Relaxed structures from a DFT study of the aqueous cleavage of the Ge-Si bond of Ge(SiH3)(OH)2-SiH3 (a cluster model of SiGe) by water (helped by ethylenediamine); 3 further explicit waters

They can include metastable forms and fragments. Learned potentials proposed many of the starting structures.

The reactants' complex (2 C, 1 Ge, 24 H, 2 N, 6 O and 2 Si atoms, singlet), relaxed in B3LYP-D4 in a continuum of water:
37
pbc="F F F"
O -1.761 1.076 0.662
Ge -0.346 1.417 1.755
O 1.165 1.4 0.729
Si -0.166 -0.341 3.392
Si -0.602 3.723 2.357
O -1.823 2.161 -1.829
N -1.672 -1.499 -0.108
C -0.853 -1.41 -1.326
C -0.147 -2.698 -1.74
N 0.823 -3.137 -0.72
O 2.45 0.256 -2.535
O 2.29 -0.984 0.006
O 0.951 2.519 -1.76
H -1.826 0.09 0.412
H 1.518 0.496 0.53
H 1.016 -0.089 4.254
H -0.006 -1.644 2.698
H -1.394 -0.369 4.225
H 0.56 4.161 3.17
H -1.85 3.895 3.14
H -0.676 4.531 1.113
H -1.823 1.781 -0.911
H -2.068 1.417 -2.401
H -2.513 -2.055 -0.273
H -1.161 -1.961 0.648
H -1.505 -1.076 -2.148
H -0.102 -0.62 -1.176
H -0.896 -3.482 -1.96
H 0.406 -2.503 -2.672
H 0.343 -3.547 0.084
H 1.413 -3.882 -1.095
H 1.906 1.058 -2.367
H 2.461 -0.201 -1.666
H 1.767 -1.83 -0.217
H 3.084 -1.27 0.48
H -0.016 2.425 -1.918
H 1.053 2.193 -0.832

The products' complex (2 C, 1 Ge, 24 H, 2 N, 6 O and 2 Si atoms, singlet), relaxed in B3LYP-D4 in a continuum of water:
37
pbc="F F F"
O -0.238 1.001 -0.504
Ge 1.498 1.101 -0.057
O 1.744 2.55 0.98
Si 2.938 1.278 -1.958
Si -0.759 -0.206 -3.448
O -1.953 2.803 0.535
N 0.847 -2.575 -0.027
C -0.374 -3.108 0.597
C -1.629 -2.324 0.237
N -1.601 -0.928 0.701
O -0.395 2.693 2.761
O 0.264 -0.001 3.324
O 1.811 -0.309 1.015
H -0.125 1.126 -3.594
H 1.046 2.636 1.672
H 4.325 1.504 -1.484
H 2.86 0.011 -2.722
H 2.493 2.415 -2.799
H -1.034 -0.747 -4.807
H -2.042 -0.095 -2.717
H 0.158 -1.135 -2.751
H -1.312 2.204 0.065
H -1.899 3.652 0.07
H 0.718 -2.494 -1.039
H 1.615 -3.237 0.104
H -0.551 -4.16 0.309
H -0.234 -3.095 1.692
H -2.488 -2.873 0.663
H -1.761 -2.323 -0.858
H -2.54 -0.529 0.636
H -0.71 0.193 -0.063
H -1.06 2.829 2.039
H -0.513 3.426 3.383
H -0.025 0.929 3.217
H -1.343 -0.885 1.691
H 0.836 -0.154 2.537
H 1.431 -1.171 0.603

An intermediate (2 C, 1 Ge, 24 H, 2 N, 6 O and 2 Si atoms, singlet), relaxed in B3LYP-D4 in a continuum of water:
37
pbc="F F F"
O 0.761 -0.873 0.833
Ge 1.072 0.885 1.258
O 0.7 0.456 3.163
Si 3.385 1.454 1.536
Si -0.766 2.427 1.182
O -1.78 -0.251 3.777
N -0.713 0.291 -2.27
C -0.306 -0.756 -3.244
C 0.031 -2.08 -2.577
N 1.182 -1.975 -1.672
O -2.954 -0.646 -0.762
O -1.731 -1.696 1.397
O 1.318 1.194 -0.783
H 0.94 -1.121 -0.121
H 1.294 -0.234 3.495
H 3.84 1.457 2.954
H 3.65 2.805 0.969
H 4.223 0.477 0.787
H -1.351 2.753 2.511
H -1.847 1.871 0.325
H -0.311 3.7 0.558
H -0.84 0.048 3.576
H -2.305 0.563 3.803
H -1.502 -0.039 -1.669
H -1.052 1.122 -2.768
H 0.558 -0.37 -3.806
H -1.134 -0.905 -3.951
H 0.195 -2.811 -3.39
H -0.837 -2.433 -1.998
H 1.423 -2.903 -1.319
H 2.004 -1.647 -2.184
H -2.558 -1.016 0.074
H -3.447 0.138 -0.477
H -1.91 -1.215 2.237
H -0.794 -1.43 1.183
H 0.103 0.625 -1.651
H 1.461 2.133 -0.974

An intermediate (2 C, 1 Ge, 24 H, 2 N, 6 O and 2 Si atoms, singlet), relaxed in B3LYP-D4 in a continuum of water:
37
pbc="F F F"
O -0.197 1.265 -0.421
Ge 1.588 1.196 -0.081
O 1.896 2.385 1.221
Si 2.928 1.61 -2.017
Si -0.567 0.253 -3.49
O -1.855 2.654 1.243
N 0.534 -2.329 -0.677
C -0.578 -2.964 0.041
C -1.804 -2.073 0.153
N -1.555 -0.817 0.915
O -0.049 2.069 3.185
O 0.395 -0.69 3.01
O 1.856 -0.415 0.678
H -0.376 1.044 -1.405
H 1.259 2.293 1.971
H 4.325 1.856 -1.578
H 2.865 0.403 -2.872
H 2.396 2.794 -2.729
H 0.118 0.811 -4.733
H -1.939 0.012 -4.114
H -0.05 -1.18 -3.612
H -1.308 2.193 0.559
H -2.69 2.163 1.272
H 0.229 -2.001 -1.599
H 1.265 -3.022 -0.852
H -0.916 -3.894 -0.451
H -0.23 -3.242 1.049
H -2.6 -2.623 0.673
H -2.176 -1.783 -0.84
H -2.441 -0.379 1.191
H -1.032 -0.101 0.357
H -0.806 2.319 2.595
H -0.087 2.667 3.946
H 0.212 0.25 3.228
H -0.993 -0.963 1.784
H 1.023 -0.624 2.25
H 1.356 -1.137 0.152
